Relaxed point defects in Ce3Pd4H12 (Im-3m)

Each is one defect in a periodic cell, named by the atoms that it adds and removes. Nearby atoms may have rearranged, and its site needn't be the most stable one. Unless it was free, the lattice is the bulk crystal's, which may come from another functional.

One interstitial He atom (Ce6H24HePd8, net moment 0.6 μB), relaxed in r2SCAN with the lattice free:
39
Lattice="0 0 -7.4957 0 7.4957 -7.4957 7.4957 0 -7.4957" pbc="T T T"
H 5.584 7.474 -20.547
H 5.69 5.654 -18.724
Ce 3.762 7.474 -18.724
H 1.939 7.474 -16.901
H 5.584 7.474 -16.901
H 5.69 3.726 -16.796
Pd 5.64 5.605 -16.845
H 3.762 5.654 -16.796
H 5.584 1.903 -14.976
Ce 3.762 3.726 -14.976
H 1.939 5.549 -14.976
H 5.584 5.549 -14.976
Ce 3.762 7.474 -14.976
H 5.69 3.726 -13.157
H 3.762 5.654 -13.157
Pd 5.64 1.847 -13.107
H 0.014 5.549 -13.051
Pd 1.883 5.605 -13.107
Pd 5.64 5.605 -13.107
H 1.939 7.474 -13.051
H 5.69 1.798 -11.228
Ce 0.014 3.726 -11.228
He 3.762 3.726 -11.228
H 1.833 5.654 -11.228
Ce 0.014 7.474 -11.228
H 0.014 1.903 -9.405
H 0.014 5.549 -9.405
Pd 1.883 1.847 -9.349
H 3.762 1.798 -9.3
Pd 5.64 1.847 -9.349
H 1.833 3.726 -9.3
Pd 1.883 5.605 -9.349
H 1.939 1.903 -7.48
Ce 0.014 3.726 -7.48
H 3.762 1.798 -5.661
H 1.833 3.726 -5.661
Pd 1.883 1.847 -5.611
H 0.014 1.903 -5.555
H 1.833 1.798 -3.732
